Relaxed point defects in TeGaGe (R-3m)

Each is one defect in a periodic cell, named by the atoms that it adds and removes. Nearby atoms may have rearranged, and its site needn't be the most stable one. Unless it was free, the lattice is the bulk crystal's, which may come from another functional.

One interstitial Ge atom (Ga32Ge33Te32, charge +2), relaxed in r2SCAN+rVV10:
97
Lattice="8.0993 -4.6761 -11.6913 0 9.3522 -11.6913 8.0993 4.6761 11.6913" pbc="T T T"
Te 8.108 4.667 -19.276
Te 8.082 2.336 -15.812
Te 6.055 5.859 -15.814
Te 10.119 5.854 -15.716
Ga 8.091 -2.32 -14.538
Ga 6.062 1.178 -14.523
Ga 10.109 1.177 -14.538
Ga 7.986 4.627 -14.507
Ga 12.133 4.63 -14.462
Ga 4.041 4.685 -14.524
Ga 2.02 8.19 -14.537
Ga 6.059 8.192 -14.537
Ga 10.065 8.218 -14.463
Ga 14.212 8.223 -14.461
Ge 8.09 -2.34 -12.111
Ge 6.073 1.169 -12.094
Ge 10.121 1.178 -12.111
Ge 4.048 4.681 -12.091
Ge 8.107 4.684 -12.074
Ge 2.017 8.179 -12.109
Ge 6.078 8.179 -12.11
Ge 12.146 4.672 -12.047
Ge 10.116 8.186 -12.048
Ge 14.176 8.187 -12.046
Ge 8.11 -0.007 -11.313
Ge 6.076 3.506 -11.29
Ge 10.122 3.498 -11.274
Ge 4.051 7.028 -11.306
Ge 8.09 7.016 -11.274
Ge 12.148 7.014 -11.271
Ga 8.008 0.05 -8.882
Ga 6.082 3.497 -8.858
Ga 4.062 6.887 -8.873
Ga 10.126 3.499 -8.846
Ga 8.112 6.997 -8.847
Ga 12.159 7.006 -8.846
Te 10.131 -1.174 -7.681
Te 4.056 9.351 -7.672
Te 6.072 -1.177 -7.572
Te 4.056 2.329 -7.597
Te 8.1 2.339 -7.568
Te 12.157 2.33 -7.583
Te 2.026 5.828 -7.573
Te 6.094 5.829 -7.567
Te 10.134 5.834 -7.584
Te 14.181 5.834 -7.584
Te 8.104 9.345 -7.585
Te 12.157 9.346 -7.584
Te 4.04 0.007 -4.11
Te 8.094 0.007 -4.109
Te 2.016 3.518 -4.109
Te 6.063 3.519 -4.111
Te 10.104 3.523 -4.127
Te 14.173 3.526 -4.121
Te 4.041 7.023 -4.11
Te 8.097 7.013 -4.125
Te 12.143 7.024 -4.097
Te 10.126 10.53 -4.123
Te 12.142 0.001 -4.023
Te 6.067 10.528 -4.008
Ga 4.039 2.347 -2.847
Ga 8.085 2.356 -2.848
Ga 12.138 2.466 -2.821
Ga 6.071 5.854 -2.847
Ga 10.117 5.855 -2.836
Ga 8.195 9.3 -2.811
Ge 4.049 2.338 -0.422
Ge 8.107 2.337 -0.421
Ge 12.146 2.325 -0.388
Ge 10.122 5.846 -0.404
Ge 6.075 5.855 -0.419
Ge 8.087 9.36 -0.379
Ge 2.021 1.166 0.355
Ge 6.082 1.166 0.353
Ge 10.118 1.174 0.415
Ge 14.18 1.175 0.416
Ge 4.05 4.681 0.354
Ge 8.09 4.669 0.38
Ge 12.149 4.672 0.398
Ge 6.075 8.175 0.417
Ge 10.125 8.183 0.4
Ge 8.107 11.693 0.418
Ga 1.985 1.133 2.771
Ga 6.134 1.132 2.767
Ga 10.138 1.161 2.842
Ga 14.178 1.163 2.844
Ga 4.058 4.725 2.769
Ga 8.216 4.728 2.812
Ga 12.158 4.668 2.83
Ga 6.089 8.176 2.844
Ga 10.136 8.175 2.83
Ga 8.106 11.674 2.845
Te 6.078 3.5 4.017
Te 10.144 3.494 4.12
Te 8.115 7.017 4.118
Ge 4.063 2.337 5.845
Te 8.09 4.685 7.583

Ge in place of one Ga atom (Ga31Ge33Te32, charge +1), relaxed in r2SCAN+rVV10:
96
Lattice="8.0993 -4.6761 -11.6913 0 9.3522 -11.6913 8.0993 4.6761 11.6913" pbc="T T T"
Te 8.104 4.674 -19.299
Te 8.092 2.368 -15.735
Te 6.072 5.849 -15.731
Te 10.103 5.845 -15.743
Ga 8.085 -2.331 -14.52
Ga 10.153 1.159 -14.497
Ge 8.084 4.693 -14.476
Ga 12.18 4.656 -14.5
Ga 2.003 8.196 -14.52
Ga 14.16 8.194 -14.524
Ge 8.098 -2.341 -12.097
Ge 6.073 1.154 -12.081
Ge 10.127 1.152 -12.079
Ge 4.028 4.687 -12.081
Ge 12.168 4.683 -12.08
Ge 2.015 8.191 -12.097
Ge 6.054 8.198 -12.08
Ge 10.136 8.195 -12.081
Ge 14.177 8.19 -12.1
Ge 8.097 4.676 -12
Ge 8.1 -0.011 -11.284
Ge 6.042 3.494 -11.298
Ge 10.155 3.491 -11.298
Ge 4.034 7.023 -11.285
Ge 8.095 7.047 -11.299
Ge 12.16 7.02 -11.288
Ga 8.112 -0.016 -8.858
Ga 6.095 3.503 -8.865
Ga 10.132 3.506 -8.864
Ga 4.056 7.01 -8.859
Ga 8.113 6.995 -8.865
Ga 12.165 7.008 -8.862
Te 6.079 -1.178 -7.601
Te 10.135 -1.179 -7.598
Te 4.06 2.334 -7.621
Te 8.109 2.334 -7.612
Te 12.156 2.336 -7.615
Te 2.026 5.843 -7.602
Te 6.084 5.839 -7.61
Te 10.132 5.84 -7.606
Te 14.186 5.842 -7.601
Te 8.108 9.341 -7.623
Te 12.16 9.348 -7.604
Te 4.054 9.35 -7.601
Te 4.032 0.004 -4.105
Te 8.089 0.016 -4.098
Te 12.138 0.003 -4.105
Te 2.005 3.521 -4.105
Te 6.068 3.513 -4.107
Te 10.113 3.517 -4.104
Te 14.174 3.522 -4.104
Te 4.05 7.014 -4.093
Te 8.09 7.019 -4.102
Te 12.137 7.022 -4.095
Te 6.059 10.529 -4.107
Te 10.115 10.537 -4.108
Ga 6.06 -1.102 -2.807
Ga 10.106 -1.105 -2.808
Ga 4.043 2.357 -2.836
Ga 8.087 2.363 -2.828
Ga 12.132 2.354 -2.838
Ga 6.077 5.842 -2.826
Ga 10.102 5.848 -2.827
Ga 14.122 5.838 -2.808
Ga 12.087 9.341 -2.808
Ga 8.087 9.352 -2.835
Ge 4.043 2.337 -0.41
Ge 8.098 2.339 -0.404
Ge 12.152 2.337 -0.412
Ge 6.076 5.845 -0.402
Ge 10.124 5.848 -0.403
Ge 8.098 9.361 -0.409
Ge 2.023 1.171 0.399
Ge 6.071 1.183 0.406
Ge 10.126 1.181 0.401
Ge 14.173 1.171 0.397
Ge 4.061 4.668 0.405
Ge 8.102 4.676 0.397
Ge 12.142 4.669 0.399
Ge 6.089 8.178 0.405
Ge 10.111 8.181 0.405
Ge 8.097 11.694 0.397
Ga 2.035 1.162 2.822
Ga 6.08 1.17 2.83
Ga 10.143 1.168 2.825
Ga 14.185 1.163 2.82
Ga 4.066 4.661 2.83
Ga 8.114 4.671 2.823
Ga 12.159 4.661 2.823
Ga 6.096 8.178 2.83
Ga 10.127 8.179 2.829
Ga 8.11 11.687 2.821
Te 6.09 3.506 4.094
Te 10.131 3.505 4.091
Te 8.109 7.004 4.095
Te 8.085 4.685 7.592

One interstitial Ga atom (Ga33Ge32Te32, charge +1), relaxed in r2SCAN+rVV10:
97
Lattice="8.0993 -4.6761 -11.6913 0 9.3522 -11.6913 8.0993 4.6761 11.6913" pbc="T T T"
Te 8.12 4.672 -19.273
Te 8.082 2.342 -15.795
Te 6.068 5.852 -15.802
Te 10.089 5.834 -15.713
Ga 8.084 -2.334 -14.53
Ga 6.044 1.183 -14.538
Ga 10.11 1.176 -14.533
Ga 8.022 4.641 -14.486
Ga 12.134 4.648 -14.483
Ga 4.04 4.672 -14.545
Ga 2.01 8.184 -14.538
Ga 6.067 8.186 -14.536
Ga 10.087 8.201 -14.479
Ga 14.188 8.205 -14.479
Ge 8.093 -2.338 -12.103
Ge 6.06 1.179 -12.107
Ge 10.12 1.176 -12.106
Ge 4.049 4.665 -12.112
Ge 8.092 4.675 -12.059
Ge 12.148 4.674 -12.061
Ge 2.021 8.179 -12.109
Ge 6.079 8.176 -12.109
Ge 10.124 8.186 -12.058
Ge 14.176 8.188 -12.058
Ge 8.091 0.006 -11.325
Ge 6.067 3.502 -11.27
Ge 10.124 3.501 -11.275
Ge 4.053 7.005 -11.323
Ge 8.097 7.016 -11.274
Ge 12.153 7.013 -11.268
Ga 8.035 0.039 -8.898
Ga 4.062 6.93 -8.897
Ga 6.076 3.502 -8.836
Ga 10.134 3.5 -8.846
Ga 8.112 7.015 -8.847
Ga 12.163 7.013 -8.841
Te 10.099 -1.151 -7.684
Te 4.062 9.319 -7.671
Te 6.084 -1.172 -7.573
Te 4.064 2.329 -7.556
Te 8.109 2.336 -7.577
Te 12.162 2.33 -7.58
Te 2.038 5.839 -7.584
Te 6.09 5.849 -7.579
Te 10.133 5.838 -7.585
Te 14.192 5.839 -7.588
Te 8.101 9.355 -7.579
Te 12.162 9.359 -7.583
Ga 4.062 11.689 -5.846
Te 4.039 -0.006 -4.108
Te 8.1 -0.003 -4.112
Te 2.009 3.514 -4.103
Te 6.067 3.514 -4.104
Te 10.11 3.502 -4.113
Te 14.162 3.513 -4.105
Te 4.038 7.022 -4.11
Te 8.092 7.015 -4.111
Te 12.138 7.023 -4.135
Te 10.116 10.524 -4.115
Te 12.139 0.032 -4.019
Te 6.101 10.503 -4.001
Ga 10.126 5.849 -2.855
Ga 4.037 2.339 -2.848
Ga 8.089 2.337 -2.844
Ga 12.137 2.421 -2.794
Ga 6.065 5.852 -2.843
Ga 8.165 9.313 -2.792
Ge 4.049 2.339 -0.421
Ge 8.106 2.336 -0.416
Ge 12.147 2.347 -0.367
Ge 10.133 5.85 -0.422
Ge 6.077 5.852 -0.413
Ge 8.11 9.347 -0.364
Ge 2.025 1.166 0.37
Ge 6.079 1.165 0.366
Ge 10.123 1.174 0.419
Ge 14.18 1.176 0.42
Ge 4.052 4.679 0.372
Ge 8.109 4.677 0.369
Ge 12.15 4.687 0.422
Ge 6.08 8.178 0.416
Ge 10.14 8.173 0.418
Ge 8.108 11.691 0.413
Ga 2.013 1.149 2.792
Ga 6.114 1.149 2.787
Ga 10.134 1.167 2.846
Ga 14.191 1.169 2.848
Ga 4.064 4.704 2.793
Ga 8.183 4.714 2.795
Ga 6.09 8.177 2.843
Ga 10.156 8.17 2.848
Ga 8.117 11.686 2.84
Ga 12.162 4.68 2.855
Te 6.115 3.518 4.016
Te 10.135 3.501 4.113
Te 8.118 7.011 4.106
Te 8.081 4.68 7.583

Ga in place of one Ge atom (Ga33Ge31Te32, charge +1), relaxed in r2SCAN+rVV10:
96
Lattice="8.0993 -4.6761 -11.6913 0 9.3522 -11.6913 8.0993 4.6761 11.6913" pbc="T T T"
Te 8.119 4.658 -19.281
Te 8.075 2.341 -15.769
Te 6.037 5.862 -15.777
Te 10.105 5.861 -15.766
Ga 8.074 -2.328 -14.511
Ga 6.052 1.177 -14.506
Ga 10.094 1.18 -14.502
Ga 4.024 4.689 -14.506
Ga 8.064 4.692 -14.488
Ga 12.121 4.69 -14.504
Ga 2.001 8.194 -14.508
Ga 6.045 8.192 -14.505
Ga 10.107 8.196 -14.504
Ga 14.151 8.195 -14.509
Ge 8.099 -2.345 -12.076
Ge 6.056 1.161 -12.064
Ge 10.134 1.169 -12.06
Ge 4.05 4.65 -12.064
Ge 12.145 4.654 -12.062
Ge 2.03 8.172 -12.073
Ge 6.089 8.183 -12.063
Ge 10.115 8.192 -12.062
Ge 14.173 8.175 -12.074
Ga 8.095 4.67 -12.043
Ge 8.101 -0.005 -11.299
Ge 6.091 3.498 -11.325
Ge 10.108 3.507 -11.32
Ge 4.063 6.996 -11.301
Ge 8.108 6.991 -11.325
Ge 12.146 7.001 -11.302
Ga 8.122 -0.023 -8.861
Ga 6.083 3.473 -8.885
Ga 10.17 3.476 -8.881
Ga 4.077 6.99 -8.862
Ga 8.129 7.014 -8.885
Ga 12.176 6.994 -8.863
Te 6.097 -1.189 -7.593
Te 10.145 -1.191 -7.597
Te 4.066 2.319 -7.582
Te 8.123 2.324 -7.625
Te 12.176 2.315 -7.578
Te 2.049 5.827 -7.596
Te 6.109 5.82 -7.628
Te 10.144 5.823 -7.624
Te 14.197 5.827 -7.597
Te 4.072 9.329 -7.599
Te 8.118 9.337 -7.581
Te 12.17 9.33 -7.595
Te 4.024 0.016 -4.072
Te 8.077 0.011 -4.068
Te 12.131 0.015 -4.075
Te 2.002 3.517 -4.073
Te 6.05 3.518 -4.072
Te 10.1 3.517 -4.074
Te 14.149 3.514 -4.076
Te 4.027 7.022 -4.069
Te 8.075 7.023 -4.073
Te 12.123 7.021 -4.072
Te 6.053 10.529 -4.072
Te 10.095 10.529 -4.072
Ga 4.021 2.352 -2.81
Ga 8.074 2.351 -2.814
Ga 12.126 2.35 -2.812
Ga 6.049 5.857 -2.813
Ga 10.098 5.856 -2.814
Ga 8.073 9.363 -2.811
Ge 4.048 2.332 -0.374
Ge 8.095 2.334 -0.379
Ge 12.144 2.332 -0.376
Ge 6.071 5.839 -0.377
Ge 10.121 5.839 -0.378
Ge 8.096 9.341 -0.375
Ge 2.025 1.157 0.404
Ge 6.071 1.162 0.403
Ge 10.127 1.168 0.412
Ge 14.176 1.159 0.405
Ge 4.049 4.663 0.407
Ge 8.098 4.669 0.41
Ge 12.145 4.661 0.411
Ge 6.076 8.177 0.405
Ge 10.121 8.177 0.404
Ge 8.103 11.681 0.405
Ga 2.047 1.146 2.839
Ga 6.102 1.149 2.84
Ga 14.194 1.15 2.84
Ga 10.14 1.15 2.848
Ga 4.076 4.659 2.844
Ga 8.122 4.654 2.845
Ga 12.167 4.659 2.847
Ga 6.094 8.158 2.843
Ga 10.148 8.159 2.841
Ga 8.124 11.671 2.84
Te 6.096 3.485 4.103
Te 10.145 3.487 4.107
Te 8.12 6.995 4.101
Te 8.079 4.685 7.614

Ga in place of one Ge atom (Ga33Ge31Te32, charge -1), relaxed in r2SCAN+rVV10:
96
Lattice="8.0993 -4.6761 -11.6913 0 9.3522 -11.6913 8.0993 4.6761 11.6913" pbc="T T T"
Te 8.107 4.671 -19.297
Te 8.085 2.335 -15.818
Te 6.051 5.862 -15.827
Te 10.125 5.864 -15.82
Ga 8.083 -2.333 -14.51
Ga 6.082 1.192 -14.51
Ga 10.085 1.197 -14.507
Ga 4.067 4.692 -14.51
Ga 8.083 4.691 -14.491
Ga 12.107 4.694 -14.508
Ga 2.015 8.191 -14.509
Ga 6.07 8.167 -14.511
Ga 10.108 8.172 -14.511
Ga 14.162 8.195 -14.51
Ge 8.098 -2.335 -12.086
Ge 6.06 1.181 -12.083
Ge 10.125 1.191 -12.08
Ge 4.064 4.656 -12.083
Ga 8.091 4.681 -12.085
Ge 12.131 4.66 -12.082
Ge 2.034 8.176 -12.085
Ge 6.098 8.18 -12.083
Ge 10.107 8.189 -12.084
Ge 14.168 8.179 -12.086
Ge 8.096 0.008 -11.3
Ge 6.099 3.512 -11.297
Ge 10.092 3.524 -11.297
Ge 4.068 7.002 -11.3
Ge 8.107 6.99 -11.299
Ge 12.138 7.007 -11.3
Ga 8.108 0.007 -8.876
Ga 6.063 3.485 -8.883
Ga 10.155 3.488 -8.882
Ga 4.08 6.996 -8.876
Ga 8.113 7.029 -8.884
Ga 12.144 6.996 -8.876
Te 6.086 -1.174 -7.603
Te 10.123 -1.173 -7.606
Te 4.042 2.325 -7.574
Te 8.105 2.337 -7.604
Te 12.167 2.327 -7.574
Te 2.039 5.842 -7.607
Te 6.093 5.833 -7.607
Te 10.126 5.835 -7.601
Te 14.175 5.842 -7.606
Te 4.057 9.338 -7.606
Te 12.157 9.338 -7.604
Te 8.108 9.36 -7.575
Te 4.047 0.011 -4.069
Te 8.092 0.005 -4.09
Te 12.138 0.012 -4.074
Te 2.015 3.516 -4.069
Te 6.062 3.515 -4.072
Te 10.113 3.515 -4.075
Te 14.158 3.513 -4.074
Te 4.032 7.023 -4.086
Te 8.087 7.023 -4.072
Te 12.142 7.019 -4.086
Te 6.062 10.525 -4.069
Te 10.118 10.521 -4.07
Ga 4.031 2.347 -2.807
Ga 8.084 2.337 -2.816
Ga 12.136 2.348 -2.809
Ga 6.048 5.861 -2.816
Ga 10.118 5.86 -2.815
Ga 8.086 9.366 -2.808
Ge 4.052 2.343 -0.381
Ge 8.096 2.339 -0.391
Ge 12.143 2.342 -0.383
Ge 6.068 5.847 -0.391
Ge 10.12 5.846 -0.391
Ge 8.096 9.346 -0.382
Ge 2.025 1.165 0.401
Ge 6.071 1.161 0.398
Ge 10.125 1.167 0.404
Ge 14.173 1.167 0.402
Ge 4.036 4.68 0.4
Ge 8.094 4.677 0.409
Ge 12.151 4.676 0.405
Ge 6.064 8.189 0.399
Ge 10.128 8.189 0.397
Ge 8.101 11.691 0.401
Ga 2.042 1.163 2.825
Ga 6.092 1.152 2.824
Ga 10.13 1.156 2.831
Ga 14.18 1.163 2.827
Ga 4.054 4.678 2.827
Ga 8.109 4.668 2.835
Ga 12.162 4.677 2.832
Ga 6.075 8.173 2.825
Ga 10.144 8.172 2.823
Ga 8.111 11.677 2.826
Te 6.073 3.496 4.084
Te 10.136 3.5 4.092
Te 8.106 7.015 4.086
Te 8.094 4.679 7.605
